Relaxed structures: Fd-3m La2Zr2O7(110) on Fm-3m RbI(110)

1 cell of La2Zr2O7(110) on 2 of RbI(110), with [1-10] along [001]; the film is strained by −4.1% and −4.1% in the plane and +3.5% along its normal. The learned potential PET-MAD placed the film on the substrate, for up to three pairs of terminations. DFT then relaxed up to 6 Å on each side of the interface, with the rest of the substrate held and the rest of the film rigid, and the same atoms of each slab alone.

The interface (14 I, 20 La, 70 O, 14 Rb and 20 Zr atoms), relaxed in r2SCAN+rVV10:
138
Lattice="0 7.3152 0 -10.3452 0 0 0 0 51.2" pbc="T T F"
Rb -10.344 0 6.926
Rb -5.171 0 6.926
I -5.172 3.662 6.85
I 0.001 3.662 6.85
I -7.76 0.004 9.366
I -2.588 0.004 9.366
Rb -7.756 3.661 9.376
Rb -2.583 3.661 9.376
Rb -5.173 0 11.997
Rb 0 0 11.997
I -5.173 3.658 11.997
I 0 3.658 11.997
I -7.759 0 14.583
I -2.586 0 14.583
Rb -7.759 3.658 14.583
Rb -2.586 3.658 14.583
Rb -5.173 0 17.169
Rb 0 0 17.169
I -5.173 3.658 17.169
I 0 3.658 17.169
Rb -7.767 3.661 19.635
I -7.782 0.004 19.685
Rb -2.503 3.662 19.727
I -2.286 0.006 20.683
I -5.199 3.667 21.96
I -10.192 3.665 22.135
Rb -5.426 0.009 22.428
Rb -9.702 0.007 22.939
La -2.495 3.667 24.224
O -3.842 1.593 24.312
O -3.842 5.741 24.313
Zr -2.626 0.01 24.68
O -1.138 1.507 24.88
O -1.139 5.826 24.882
O -9.895 3.667 25.957
O -9.262 0.009 26.156
O -3.398 3.668 26.334
O -6.29 0.01 26.407
La -5.058 1.875 26.412
La -5.058 5.46 26.412
O -3.271 0.01 26.532
Zr -10.196 1.778 26.451
O -6.62 3.667 26.484
Zr -10.197 5.556 26.453
O -1.173 1.635 27.97
O -1.172 5.703 27.973
O -8.925 2.022 28.128
O -8.927 5.309 28.131
Zr -7.632 3.666 28.282
La -7.542 0.009 28.367
Zr -2.435 0.011 28.445
La -2.58 3.669 28.491
O -3.74 1.526 28.765
O -6.296 2.176 28.785
O -6.298 5.157 28.785
O -3.741 5.813 28.766
O -8.846 0.009 30.381
O -5.922 0.009 30.382
O -1.629 0.017 30.38
La -10.197 1.839 30.381
Zr -5.023 1.84 30.378
O -8.421 3.658 30.381
O -4.125 3.67 30.38
O -1.203 3.67 30.38
La -10.197 5.497 30.38
Zr -5.026 5.496 30.38
O -3.756 1.543 32.025
O -6.293 2.137 32.022
O -6.287 5.199 32.029
O -3.76 5.795 32.024
La -7.609 0.013 32.354
Zr -2.439 0.011 32.352
Zr -7.61 3.669 32.353
La -2.439 3.669 32.353
O -1.114 1.54 32.68
O -8.932 2.142 32.686
O -8.927 5.203 32.682
O -1.121 5.794 32.683
O -9.297 0.013 34.326
O -6.375 0.013 34.327
O -3.249 0 34.327
Zr -10.198 1.838 34.327
La -5.024 1.839 34.327
O -6.801 3.674 34.327
O -3.673 3.666 34.328
O -0.75 3.667 34.328
Zr -10.196 5.497 34.325
La -5.024 5.497 34.327
O -1.114 1.542 35.976
O -8.932 2.137 35.97
O -8.928 5.201 35.972
O -1.12 5.795 35.969
La -7.611 0.012 36.299
Zr -2.437 0.011 36.3
Zr -7.612 3.668 36.299
La -2.437 3.67 36.3
O -3.755 1.545 36.628
O -6.293 2.136 36.629
O -6.287 5.197 36.627
O -3.76 5.799 36.633
O -8.846 0.009 38.274
O -5.922 0.009 38.275
O -1.629 0.017 38.273
La -10.197 1.839 38.274
Zr -5.023 1.84 38.272
O -8.421 3.658 38.274
O -4.125 3.67 38.273
O -1.203 3.67 38.274
La -10.197 5.497 38.273
Zr -5.026 5.496 38.273
O -3.736 1.533 39.877
O -6.285 2.168 39.867
O -6.286 5.168 39.872
O -3.736 5.805 39.88
La -2.594 3.668 40.136
Zr -2.456 0.012 40.212
La -7.545 0.012 40.299
Zr -7.594 3.666 40.345
O -8.928 2.084 40.55
O -8.928 5.25 40.542
O -1.167 1.61 40.669
O -1.166 5.73 40.662
O -3.305 0.011 42.145
O -6.253 0.009 42.182
Zr -10.207 1.752 42.184
O -6.637 3.668 42.195
Zr -10.204 5.583 42.178
La -5.075 1.885 42.321
O -3.367 3.666 42.279
La -5.071 5.451 42.308
O -9.22 0.009 42.357
O -10.2 3.668 42.787
O -1.14 1.456 43.743
O -1.141 5.879 43.736
Zr -2.656 0.011 43.995
La -2.243 3.675 44.192
O -3.766 1.693 44.368
O -3.761 5.637 44.364

The strained slab of Fd-3m La2Zr2O7(110) alone (20 La, 70 O and 20 Zr atoms), relaxed in r2SCAN+rVV10:
110
Lattice="0 7.3152 0 -10.3452 0 0 0 0 33.6" pbc="T T F"
O -3.751 1.697 6.75
O -3.75 5.639 6.751
La -2.24 3.67 6.933
Zr -2.649 0.011 7.117
O -1.134 1.464 7.374
O -1.135 5.873 7.378
O -10.202 3.668 8.326
O -9.225 0.01 8.757
La -5.067 1.879 8.797
O -3.395 3.668 8.848
La -5.066 5.458 8.803
O -6.258 0.011 8.926
Zr -10.195 1.756 8.934
O -6.64 3.669 8.93
Zr -10.194 5.58 8.937
O -3.297 0.012 8.967
O -1.167 1.619 10.446
O -1.167 5.721 10.448
O -8.927 2.08 10.576
O -8.929 5.254 10.581
La -7.542 0.011 10.83
Zr -7.591 3.667 10.78
Zr -2.45 0.012 10.911
La -2.576 3.669 10.984
O -3.733 1.531 11.24
O -6.283 2.162 11.249
O -6.285 5.174 11.249
O -3.734 5.809 11.239
O -8.841 0.01 12.854
O -5.917 0.01 12.855
O -1.623 0.018 12.853
La -10.192 1.84 12.853
Zr -5.018 1.841 12.851
O -8.416 3.659 12.854
O -4.12 3.671 12.853
O -1.198 3.671 12.853
La -10.192 5.498 12.853
Zr -5.021 5.497 12.853
O -3.751 1.544 14.498
O -6.288 2.138 14.495
O -6.282 5.2 14.502
O -3.755 5.796 14.496
La -7.604 0.013 14.826
Zr -2.434 0.012 14.825
Zr -7.605 3.67 14.826
La -2.434 3.67 14.826
O -1.109 1.54 15.153
O -8.927 2.143 15.159
O -8.922 5.204 15.155
O -1.116 5.795 15.156
O -9.292 0.014 16.799
O -6.37 0.014 16.8
O -3.244 0.001 16.8
Zr -10.193 1.839 16.8
La -5.019 1.84 16.799
O -6.796 3.675 16.799
O -3.668 3.667 16.801
O -0.745 3.667 16.801
Zr -10.191 5.498 16.798
La -5.019 5.497 16.8
O -1.109 1.542 18.448
O -8.927 2.138 18.443
O -8.923 5.202 18.445
O -1.115 5.796 18.442
La -7.606 0.012 18.772
Zr -2.432 0.012 18.773
Zr -7.607 3.669 18.772
La -2.432 3.671 18.773
O -3.75 1.546 19.101
O -6.288 2.137 19.102
O -6.282 5.198 19.1
O -3.755 5.8 19.105
O -8.841 0.01 20.747
O -5.917 0.01 20.748
O -1.623 0.018 20.746
La -10.192 1.84 20.747
Zr -5.018 1.841 20.744
O -8.416 3.659 20.747
O -4.12 3.671 20.746
O -1.198 3.671 20.747
La -10.192 5.498 20.746
Zr -5.021 5.497 20.746
O -3.731 1.534 22.35
O -6.28 2.169 22.34
O -6.281 5.169 22.345
O -3.731 5.806 22.353
La -2.589 3.669 22.609
Zr -2.451 0.013 22.685
La -7.54 0.013 22.772
Zr -7.589 3.666 22.818
O -8.923 2.085 23.023
O -8.923 5.251 23.015
O -1.162 1.611 23.142
O -1.161 5.731 23.135
O -3.3 0.012 24.617
O -6.248 0.01 24.655
Zr -10.201 1.752 24.657
O -6.632 3.668 24.668
Zr -10.199 5.583 24.651
O -9.215 0.01 24.83
La -5.07 1.886 24.794
O -3.362 3.667 24.752
La -5.066 5.451 24.78
O -10.195 3.669 25.26
O -1.135 1.457 26.216
O -1.136 5.88 26.209
Zr -2.651 0.011 26.468
La -2.238 3.676 26.665
O -3.761 1.694 26.84
O -3.756 5.637 26.837
